Relaxed crystal structures

Mg2FeNb2O8 (C2/c), relaxed in r2SCAN:
{"group": "C2/c", "cell": {"a": 18.908, "b": 5.946, "c": 5.13, "beta": 91.16}, "sites": [["Mg", "8f", 0.2292, 0.1403, 0.2523], ["Fe", "4e", 0, 0.1499, 0.25], ["Nb", "8f", 0.1154, 0.3302, 0.7516], ["O", "8f", 0.0592, 0.1237, 0.9086], ["O", "8f", 0.07, 0.3892, 0.4115], ["O", "8f", 0.1874, 0.3962, 0.0405], ["O", "8f", 0.1905, 0.1453, 0.6122]]}

Mg2Nb2VO8 (C2/c), relaxed in r2SCAN:
{"group": "C2/c", "cell": {"a": 18.884, "b": 5.947, "c": 5.137, "beta": 91.09}, "sites": [["Mg", "8f", 0.2289, 0.1412, 0.2525], ["Nb", "8f", 0.1155, 0.3324, 0.7497], ["V", "4e", 0, 0.1386, 0.25], ["O", "8f", 0.0589, 0.1261, 0.912], ["O", "8f", 0.0701, 0.3863, 0.4108], ["O", "8f", 0.1872, 0.3975, 0.0406], ["O", "8f", 0.1905, 0.1447, 0.6128]]}

Mg2Mn2Nb2O9 (P-3c1), relaxed in r2SCAN:
{"group": "P-3c1", "cell": {"a": 5.211, "c": 14.229}, "sites": [["Mg", "4d", "1/3", "2/3", 0.192], ["Mn", "4d", "1/3", "2/3", 0.4802], ["Nb", "4c", 0, 0, 0.1445], ["O", "6f", 0.2894, 0, 0.25], ["O", "12g", 0.0336, 0.3454, 0.5872]]}
